Relaxed structures: I41md TaAs(001) on Fm-3m CaO(100)

5 cells of TaAs(001) on 5 of CaO(100), with [210] along [01-3]; the film is strained by −1.4% and −1.4% in the plane and +1.4% along its normal. The learned potential PET-MAD placed the film on the substrate, for up to three pairs of terminations. DFT then relaxed up to 6 Å on each side of the interface, with the rest of the substrate held and the rest of the film rigid, and the same atoms of each slab alone.

The interface (20 As, 40 Ca, 40 O and 20 Ta atoms), relaxed in r2SCAN+rVV10:
120
Lattice="3.3892 6.7783 0 -6.7783 3.3892 0 0 0 43.2" pbc="T T F"
Ca -1.694 1.692 6.933
Ca -5.083 5.081 6.933
Ca -1.694 5.081 6.933
Ca 1.696 5.081 6.933
Ca -1.694 8.47 6.933
O -3.39 3.386 6.964
O -0.001 3.386 6.964
O -3.39 6.775 6.964
O -0.001 6.775 6.964
O 3.389 6.775 6.964
O -1.695 1.694 9.309
Ca -6.778 3.388 9.299
Ca -3.389 3.388 9.299
Ca 0.001 3.388 9.299
O -5.085 5.084 9.309
O -1.695 5.084 9.309
O 1.694 5.084 9.309
Ca -3.389 6.777 9.299
Ca 0.001 6.777 9.299
O -1.695 8.473 9.309
O 0 0 11.691
Ca -1.695 1.695 11.691
O -3.389 3.389 11.691
O 0 3.389 11.691
Ca -5.084 5.084 11.691
Ca -1.695 5.084 11.691
Ca 1.695 5.084 11.691
O -3.389 6.778 11.691
O 0 6.778 11.691
Ca -1.695 8.473 11.691
Ca 0 0 14.088
O -1.695 1.695 14.088
Ca -3.389 3.389 14.088
Ca 0 3.389 14.088
O -5.084 5.084 14.088
O -1.695 5.084 14.088
O 1.695 5.084 14.088
Ca -3.389 6.778 14.088
Ca 0 6.778 14.088
O -1.695 8.473 14.088
O 0 0 16.484
Ca -1.695 1.695 16.484
O -3.389 3.389 16.484
O 0 3.389 16.484
Ca -5.084 5.084 16.484
Ca -1.695 5.084 16.484
Ca 1.695 5.084 16.484
O -3.389 6.778 16.484
O 0 6.778 16.484
Ca -1.695 8.473 16.484
Ca 0 0 18.881
O -1.695 1.695 18.881
Ca -3.389 3.389 18.881
Ca 0 3.389 18.881
O -5.084 5.084 18.881
O -1.695 5.084 18.881
O 1.695 5.084 18.881
Ca -3.389 6.778 18.881
Ca 0 6.778 18.881
O -1.695 8.473 18.881
Ca -5.089 5.079 21.232
Ca -1.677 1.692 21.281
O -3.349 3.412 21.265
O 0.001 3.455 21.308
Ca -1.687 5.075 21.255
Ca 1.701 5.095 21.258
O 0.008 6.719 21.317
O 3.366 6.748 21.267
O -3.37 6.793 21.268
Ca -1.678 8.496 21.261
O -5.075 5.092 23.403
O -1.681 1.699 23.524
O -1.671 8.481 23.513
Ca -3.352 6.852 23.602
Ca -3.456 3.333 23.708
Ca 0.003 3.258 23.782
Ca -6.708 3.466 23.811
Ca 0.068 6.867 23.76
O -1.744 5.092 24.045
O 1.772 5.067 24.066
As -4.521 5.62 25.97
Ta -1.905 5.196 26.058
Ta 1.763 4.896 26.168
Ta -5.161 3.35 26.945
Ta -0.059 7.302 26.941
Ta 0.103 2.565 27.212
As -2.58 7.616 27.223
As -2.602 2.968 27.264
As 2.494 6.991 27.472
As -0.113 4.979 27.814
Ta -4.067 4.319 29.278
Ta -3.29 8.996 29.437
Ta -1.914 1.622 29.478
Ta -1.255 6.418 29.517
Ta 0.74 3.602 29.7
As 0.436 1.206 30.503
As -1.691 4.003 30.494
As 1.124 6.039 30.523
As -3.639 6.647 30.45
As -0.923 8.769 30.468
Ta -2.964 2.953 32.462
Ta -0.253 4.986 32.462
Ta -4.998 5.664 32.462
Ta 2.459 7.02 32.462
Ta -2.286 7.697 32.462
As -0.592 2.613 33.467
As -5.337 3.291 33.467
As 2.119 4.646 33.467
As -2.626 5.324 33.467
As 0.086 7.358 33.467
Ta 0.424 1.255 35.48
Ta -1.61 3.967 35.48
Ta 1.101 6 35.48
Ta -3.643 6.678 35.48
Ta -0.932 8.711 35.48
As -1.95 1.594 36.455
As 0.761 3.627 36.455
As -3.984 4.305 36.455
As -1.273 6.338 36.455
As -3.306 9.05 36.455

The strained slab of I41md TaAs(001) alone (20 As and 20 Ta atoms), relaxed in r2SCAN+rVV10:
40
Lattice="3.3892 6.7783 0 -6.7783 3.3892 0 0 0 23.04" pbc="T T F"
Ta -0.345 2.707 6.552
Ta -5.09 3.385 6.552
Ta 2.366 4.741 6.552
Ta -2.379 5.419 6.552
Ta 0.333 7.452 6.552
As -2.718 3.046 7.376
As -0.006 5.08 7.376
As -4.751 5.758 7.376
As 2.705 7.113 7.376
As -2.04 7.791 7.376
Ta -1.701 1.691 9.367
Ta 1.01 3.724 9.367
Ta -3.735 4.402 9.367
Ta -1.023 6.435 9.367
Ta -3.057 9.147 9.367
As 0.671 1.351 10.367
As -1.362 4.063 10.367
As 1.349 6.096 10.367
As -3.396 6.774 10.367
As -0.684 8.808 10.367
Ta -2.718 3.046 12.323
Ta -0.006 5.079 12.323
Ta -4.751 5.757 12.323
Ta 2.705 7.113 12.323
Ta -2.04 7.79 12.323
As -0.345 2.706 13.328
As -5.09 3.384 13.328
As 2.366 4.74 13.328
As -2.379 5.418 13.328
As 0.332 7.451 13.328
Ta 0.67 1.348 15.341
Ta -1.363 4.06 15.341
Ta 1.348 6.093 15.341
Ta -3.397 6.771 15.341
Ta -0.686 8.805 15.341
As -1.704 1.687 16.316
As 1.007 3.72 16.316
As -3.737 4.398 16.316
As -1.026 6.431 16.316
As -3.06 9.143 16.316
